Relaxed crystal structures

Ag2GaO3 (P63/mcm), relaxed in r2SCAN:
{"group": "P6_3/mcm", "cell": {"a": 5.317, "c": 12.457}, "sites": [["Ag", "2b", 0, 0, 0], ["Ga", "4d", "1/3", "2/3", 0], ["Ag", "6g", 0.3469, 0, 0.25], ["O", "12k", 0.36, 0, 0.0833]]}

Cu2GaO4 (I41/amd), relaxed in r2SCAN:
{"group": "I4_1/amd", "origin": 2, "cell": {"a": 5.761, "c": 8.499}, "sites": [["Ga", "4a", 0, 0.75, 0.125], ["Cu", "8d", 0, 0, 0.5], ["O", "16h", 0, 0.4874, 0.2543]]}

Ag2GaO3 (C2/m), relaxed in r2SCAN:
{"group": "C2/m", "cell": {"a": 16.149, "b": 3.034, "c": 9.569, "beta": 139.37}, "sites": [["Ag", "2a", 0, 0, 0], ["Ag", "2c", 0, 0, 0.5], ["Ag", "4i", 0.3368, 0, 0.4939], ["Ga", "4i", 0.6691, 0, -0.0026], ["O", "4i", 0.1931, 0, 0.1622], ["O", "4i", 0.5111, 0, 0.1762], ["O", "4i", 0.8487, 0, 0.1616]]}

GaRh2O6 (P42/mnm), relaxed in r2SCAN:
{"group": "P4_2/mnm", "cell": {"a": 4.483, "c": 9.175}, "sites": [["Ga", "2a", 0, 0, 0], ["Rh", "4e", 0, 0, 0.3322], ["O", "4f", 0.3071, 0.3071, 0], ["O", "8j", 0.3047, 0.3047, 0.3343]]}

Ag3Ga4O8 (R-3m), relaxed in r2SCAN:
{"group": "R-3m", "cell": {"a": 5.932, "c": 18.431}, "sites": [["Ag", "9e", 0.5, 0, 0], ["Ga", "3b", 0, 0, 0.5], ["Ga", "9d", 0.5, 0, 0.5], ["O", "6c", 0, 0, 0.1164], ["O", "18h", 0.4968, 0.5032, 0.1105]]}

Ag6Ga7O14 (R-3), relaxed in r2SCAN:
{"group": "R-3", "cell": {"a": 7.87, "c": 18.442}, "sites": [["Ag", "18f", 0.1397, 0.4243, 0.0005], ["Ga", "3b", 0, 0, 0.5], ["Ga", "18f", 0.1478, 0.4332, 0.5023], ["O", "6c", 0, 0, 0.113], ["O", "18f", 0.1401, 0.4293, 0.1126], ["O", "18f", 0.1412, 0.4256, 0.8887]]}

Ag5Ga6O12 (P-3m1), relaxed in r2SCAN:
{"group": "P-3m1", "cell": {"a": 5.946, "c": 18.462}, "sites": [["Ag", "1a", 0, 0, 0], ["Ag", "3e", 0.5, 0, 0], ["Ag", "6i", 0.1661, 0.8339, 0.3337], ["Ga", "1b", 0, 0, 0.5], ["Ga", "3f", 0.5, 0, 0.5], ["Ga", "2d", "1/3", "2/3", 0.1663], ["Ga", "6i", 0.8307, 0.1693, 0.1691], ["O", "2c", 0, 0, 0.114], ["O", "6i", 0.4984, 0.5016, 0.1119], ["O", "2d", "1/3", "2/3", 0.7798], ["O", "6i", 0.1678, 0.8322, 0.2219], ["O", "2d", "1/3", "2/3", 0.55], ["O", "6i", 0.1634, 0.8366, 0.444]]}

Ag5Ga6O12 (P21/m), relaxed in r2SCAN:
{"group": "P2_1/m", "cell": {"a": 5.151, "b": 5.946, "c": 18.434, "beta": 89.62}, "sites": [["Ag", "2a", 0, 0, 0], ["Ag", "2e", 0.4962, 0.25, -0.0007], ["Ag", "4f", 0.3307, 0.0045, 0.3338], ["Ag", "2e", 0.1725, 0.25, 0.6658], ["Ga", "2c", 0, 0, 0.5], ["Ga", "2e", 0.5104, 0.25, 0.4977], ["Ga", "4f", 0.6655, 0.0049, 0.1693], ["Ga", "2e", 0.1554, 0.25, 0.1689], ["Ga", "2e", 0.8351, 0.25, 0.8332], ["O", "4f", -0.0007, -0.0034, 0.1122], ["O", "2e", 0.4903, 0.25, 0.1124], ["O", "2e", 0.4987, 0.25, 0.8859], ["O", "4f", 0.3272, -0.0002, 0.2222], ["O", "2e", 0.8277, 0.25, 0.2206], ["O", "2e", 0.169, 0.25, 0.7775], ["O", "4f", 0.3381, 0.0033, 0.4442], ["O", "2e", 0.841, 0.25, 0.4488], ["O", "2e", 0.177, 0.25, 0.5553]]}

Ag5Ga6O12 (Pmmn), relaxed in r2SCAN:
{"group": "Pmmn", "origin": 2, "cell": {"a": 8.926, "b": 12.27, "c": 5.147}, "sites": [["Ag", "4f", 0.5781, 0.25, 0.0827], ["Ag", "4f", 0.4145, 0.25, 0.5873], ["Ag", "2b", 0.25, 0.75, 0.4226], ["Ga", "4e", 0.25, 0.0029, 0.759], ["Ga", "8g", 0.5869, 0.9962, 0.7507], ["O", "4e", 0.25, 0.0807, 0.0849], ["O", "8g", 0.5814, 0.083, 0.0826], ["O", "8g", 0.418, 0.082, 0.5868], ["O", "4e", 0.25, 0.9186, 0.4254]]}

Ag5Ga6O12 (I-4), relaxed in r2SCAN:
{"group": "I-4", "cell": {"a": 5.091, "c": 24.401}, "sites": [["Ag", "4e", 0, 0, 0.334], ["Ag", "2d", 0, 0.5, 0.75], ["Ag", "4f", 0, 0.5, 0.0695], ["Ga", "2b", 0, 0, 0.5], ["Ga", "4e", 0, 0, 0.1643], ["Ga", "2c", 0, 0.5, 0.25], ["Ga", "4f", 0, 0.5, 0.5814], ["O", "8g", 0.3297, 0.2536, 0.0419], ["O", "8g", 0.3278, 0.2513, 0.3769], ["O", "8g", 0.3359, 0.2519, 0.7078]]}
